Relaxed crystal structures

Ti2B2C (P63/mmc), relaxed in r2SCAN:
{"group": "P6_3/mmc", "cell": {"a": 3.043, "c": 11.463}, "sites": [["Ti", "4f", "1/3", "2/3", 0.604], ["B", "2c", "1/3", "2/3", 0.25], ["B", "2b", 0, 0, 0.25], ["C", "2a", 0, 0, 0]]}

Ti3B4C (P63/mmc), relaxed in r2SCAN:
{"group": "P6_3/mmc", "cell": {"a": 3.036, "c": 17.914}, "sites": [["Ti", "4f", "1/3", "2/3", 0.5666], ["Ti", "2d", "1/3", "2/3", 0.75], ["B", "4f", "1/3", "2/3", 0.1595], ["B", "4e", 0, 0, 0.1612], ["C", "2a", 0, 0, 0]]}

TiWC2 (P63/mmc), relaxed in r2SCAN:
{"group": "P6_3/mmc", "cell": {"a": 2.977, "c": 21.662}, "sites": [["Ti", "4f", "1/3", "2/3", 0.5574], ["W", "4f", "1/3", "2/3", 0.6848], ["C", "2a", 0, 0, 0], ["C", "2c", "1/3", "2/3", 0.25], ["C", "4f", "1/3", "2/3", 0.123]]}

TiC (P63/mmc), relaxed in r2SCAN:
{"group": "P6_3/mmc", "cell": {"a": 3.045, "c": 10.412}, "sites": [["Ti", "4f", "1/3", "2/3", 0.1196], ["C", "2a", 0, 0, 0], ["C", "2d", "1/3", "2/3", 0.75]]}

TiWC2 (P63/mmc), relaxed in r2SCAN:
{"group": "P6_3/mmc", "cell": {"a": 2.98, "c": 63.764}, "sites": [["Ti", "4f", "1/3", "2/3", 0.5198], ["Ti", "4e", 0, 0, 0.0595], ["Ti", "4f", "1/3", "2/3", 0.0993], ["W", "4f", "1/3", "2/3", 0.6395], ["W", "4f", "1/3", "2/3", 0.6837], ["W", "4f", "1/3", "2/3", 0.7279], ["C", "2a", 0, 0, 0], ["C", "4f", "1/3", "2/3", 0.0398], ["C", "4f", "1/3", "2/3", 0.5796], ["C", "4e", 0, 0, 0.1195], ["C", "4e", 0, 0, 0.1621], ["C", "4e", 0, 0, 0.2059], ["C", "2b", 0, 0, 0.25]]}

Ti7B10C2 (P-6m2), relaxed in r2SCAN:
{"group": "P-6m2", "cell": {"a": 3.034, "c": 21.133}, "sites": [["Ti", "1c", "1/3", "2/3", 0], ["Ti", "2h", "1/3", "2/3", 0.1554], ["Ti", "2i", "2/3", "1/3", 0.2684], ["Ti", "2i", "2/3", "1/3", 0.424], ["B", "2g", 0, 0, 0.0753], ["B", "2i", "2/3", "1/3", 0.0767], ["B", "2g", 0, 0, 0.3487], ["B", "2h", "1/3", "2/3", 0.3472], ["B", "1b", 0, 0, 0.5], ["B", "1d", "1/3", "2/3", 0.5], ["C", "2g", 0, 0, 0.212]]}

Ti7B10C2 (R-3m), relaxed in r2SCAN:
{"group": "R-3m", "cell": {"a": 3.035, "c": 63.336}, "sites": [["Ti", "3a", 0, 0, 0], ["Ti", "6c", 0, 0, 0.3717], ["Ti", "6c", 0, 0, 0.4238], ["Ti", "6c", 0, 0, 0.4746], ["B", "6c", 0, 0, 0.0648], ["B", "6c", 0, 0, 0.2679], ["B", "6c", 0, 0, 0.1158], ["B", "6c", 0, 0, 0.2174], ["B", "6c", 0, 0, 0.1666], ["C", "6c", 0, 0, 0.3134]]}

Ti7B10C2 (Immm), relaxed in r2SCAN:
{"group": "Immm", "cell": {"a": 2.974, "b": 3.222, "c": 34.337}, "sites": [["Ti", "2a", 0, 0, 0], ["Ti", "4j", 0.5, 0, 0.0766], ["Ti", "4i", 0, 0, 0.1526], ["Ti", "4j", 0.5, 0, 0.2255], ["B", "4i", 0, 0, 0.4746], ["B", "4j", 0.5, 0, 0.449], ["B", "4j", 0.5, 0, 0.3983], ["B", "4i", 0, 0, 0.3726], ["B", "4i", 0, 0, 0.3216], ["C", "4j", 0.5, 0, 0.2958]]}

Ti7B12 (Immm), relaxed in r2SCAN:
{"group": "Immm", "cell": {"a": 3.027, "b": 3.234, "c": 34.701}, "sites": [["Ti", "2a", 0, 0, 0], ["Ti", "4j", 0.5, 0, 0.0756], ["Ti", "4i", 0, 0, 0.1511], ["Ti", "4j", 0.5, 0, 0.2249], ["B", "4i", 0, 0, 0.4748], ["B", "4j", 0.5, 0, 0.4497], ["B", "4j", 0.5, 0, 0.3994], ["B", "4i", 0, 0, 0.3742], ["B", "4i", 0, 0, 0.3236], ["B", "4j", 0.5, 0, 0.2971]]}
